Relaxed surfaces of Lu2Be2SiO7 (P-421m)

Miller indices refer to the conventional cell with roughly a = 7.2 Å, c = 4.7 Å. A slab's termination, or an adsorbate's site, needn't be the most stable one. Unless it was free, the lattice is the bulk crystal's, which may come from another functional.

A (001) slab (12 Be, 12 Lu, 42 O and 6 Si atoms), relaxed in r2SCAN+rVV10:
72
Lattice="7.1819 0 0 0 7.1819 0 0 0 29.2297" pbc="T T F"
Lu 2.485 1.106 8.023
Lu 4.697 6.076 8.023
O 4.54 0.95 8.458
O 2.641 6.232 8.458
O 0.693 1.11 9.03
O 2.481 2.898 9.03
O 0 3.591 9.012
O 4.7 4.284 9.03
O 6.489 6.072 9.03
Be 0.911 2.68 9.701
Be 6.271 4.502 9.701
Si 0 0 9.964
Si 3.591 3.591 9.964
Be 4.625 1.034 10.118
Be 2.557 6.148 10.118
O 3.591 0 10.704
O 6.02 0.63 10.895
O 4.221 2.429 10.895
O 2.961 4.753 10.895
O 1.162 6.552 10.895
O 1.021 2.57 11.319
O 6.161 4.612 11.319
Lu 6.069 2.478 12.223
Lu 1.113 4.704 12.223
Lu 2.456 1.135 12.31
Lu 4.726 6.047 12.31
O 4.609 1.018 13.224
O 2.573 6.164 13.224
O 0.613 1.158 13.658
O 2.433 2.978 13.658
O 4.749 4.204 13.658
O 6.569 6.024 13.658
O 0 3.591 13.767
Be 0.994 2.597 14.427
Be 6.188 4.585 14.427
Si 0 0 14.615
Si 3.591 3.591 14.615
Be 4.585 0.994 14.802
Be 2.597 6.188 14.802
O 3.591 0 15.463
O 6.024 0.613 15.571
O 4.204 2.433 15.571
O 2.978 4.749 15.571
O 1.158 6.569 15.571
O 1.018 2.573 16.005
O 6.164 4.609 16.005
Lu 6.047 2.456 16.92
Lu 1.135 4.726 16.92
Lu 2.478 1.113 17.007
Lu 4.704 6.069 17.007
O 4.612 1.021 17.911
O 2.57 6.161 17.911
O 0.63 1.162 18.334
O 2.429 2.961 18.334
O 4.753 4.221 18.334
O 6.552 6.02 18.334
O 0 3.591 18.526
Be 1.034 2.557 19.111
Be 6.148 4.625 19.111
Si 0 0 19.265
Si 3.591 3.591 19.265
Be 4.502 0.911 19.529
Be 2.68 6.271 19.529
O 3.591 0 20.218
O 6.072 0.693 20.199
O 4.284 2.481 20.199
O 2.898 4.7 20.199
O 1.11 6.489 20.199
O 0.95 2.641 20.771
O 6.232 4.54 20.771
Lu 6.076 2.485 21.207
Lu 1.106 4.697 21.207

A (001) slab (20 Be, 20 Lu, 70 O and 10 Si atoms), relaxed in r2SCAN+rVV10 with the first 46 atoms held:
120
Lattice="7.1819 0 0 0 7.1819 0 0 0 38.6105" pbc="T T F"
Be 4.583 0.992 14.817
Be 2.599 6.19 14.817
O 3.591 0 15.486
O 6.021 0.6 15.577
O 4.191 2.43 15.577
O 2.991 4.752 15.577
O 1.161 6.582 15.577
O 1.021 2.57 15.988
O 6.161 4.612 15.988
Lu 6.048 2.457 16.919
Lu 1.134 4.725 16.919
Lu 2.457 1.134 17.001
Lu 4.725 6.048 17.001
O 4.612 1.021 17.932
O 2.57 6.161 17.932
O 0.6 1.161 18.343
O 2.43 2.991 18.343
O 4.752 4.191 18.343
O 6.582 6.021 18.343
O 0 3.591 18.434
Be 0.992 2.599 19.103
Be 6.19 4.583 19.103
Si 0 0 19.305
Si 3.591 3.591 19.305
Be 4.583 0.992 19.508
Be 2.599 6.19 19.508
O 3.591 0 20.176
O 6.021 0.6 20.268
O 4.191 2.43 20.268
O 2.991 4.752 20.268
O 1.161 6.582 20.268
O 1.021 2.57 20.678
O 6.161 4.612 20.678
Lu 6.048 2.457 21.61
Lu 1.134 4.725 21.61
Lu 2.457 1.134 21.691
Lu 4.725 6.048 21.691
O 4.612 1.021 22.623
O 2.57 6.161 22.623
O 0.6 1.161 23.033
O 2.43 2.991 23.033
O 4.752 4.191 23.033
O 6.582 6.021 23.033
O 0 3.591 23.125
Be 0.992 2.599 23.793
Be 6.19 4.583 23.793
Lu 2.485 1.106 8.026
Lu 4.697 6.076 8.026
O 4.54 0.949 8.461
O 2.642 6.233 8.461
O 0.693 1.109 9.033
O 2.482 2.898 9.033
O 0 3.591 9.011
O 4.7 4.284 9.033
O 6.489 6.073 9.033
Be 0.91 2.681 9.702
Be 6.272 4.501 9.702
Si 0 0 9.967
Si 3.591 3.591 9.967
Be 4.625 1.034 10.12
Be 2.557 6.148 10.12
O 3.591 0 10.707
O 6.019 0.629 10.898
O 4.22 2.428 10.898
O 2.962 4.754 10.898
O 1.163 6.553 10.898
O 1.021 2.57 11.319
O 6.161 4.612 11.319
Lu 6.067 2.476 12.225
Lu 1.114 4.705 12.225
Lu 2.457 1.134 12.312
Lu 4.725 6.048 12.312
O 4.606 1.015 13.235
O 2.576 6.167 13.235
O 0.607 1.158 13.655
O 2.433 2.984 13.655
O 4.748 4.198 13.655
O 6.575 6.024 13.655
O 0 3.591 13.761
Be 0.994 2.597 14.416
Be 6.188 4.585 14.416
Si 0 0 14.616
Si 3.591 3.591 14.616
Si 0 0 23.995
Si 3.591 3.591 23.995
Be 4.585 0.994 24.194
Be 2.597 6.188 24.194
O 3.591 0 24.849
O 6.024 0.607 24.956
O 4.198 2.433 24.956
O 2.984 4.748 24.956
O 1.158 6.575 24.956
O 1.015 2.576 25.375
O 6.167 4.606 25.375
Lu 6.048 2.457 26.299
Lu 1.134 4.725 26.299
Lu 2.476 1.114 26.386
Lu 4.705 6.067 26.386
O 4.612 1.021 27.292
O 2.57 6.161 27.292
O 0.629 1.163 27.712
O 2.428 2.962 27.712
O 4.754 4.22 27.712
O 6.553 6.019 27.712
O 0 3.591 27.903
Be 1.034 2.557 28.49
Be 6.148 4.625 28.49
Si 0 0 28.643
Si 3.591 3.591 28.643
Be 4.501 0.91 28.909
Be 2.681 6.272 28.909
O 3.591 0 29.6
O 6.073 0.693 29.578
O 4.284 2.482 29.578
O 2.898 4.7 29.578
O 1.109 6.489 29.578
O 0.949 2.642 30.149
O 6.233 4.54 30.149
Lu 6.076 2.485 30.585
Lu 1.106 4.697 30.585
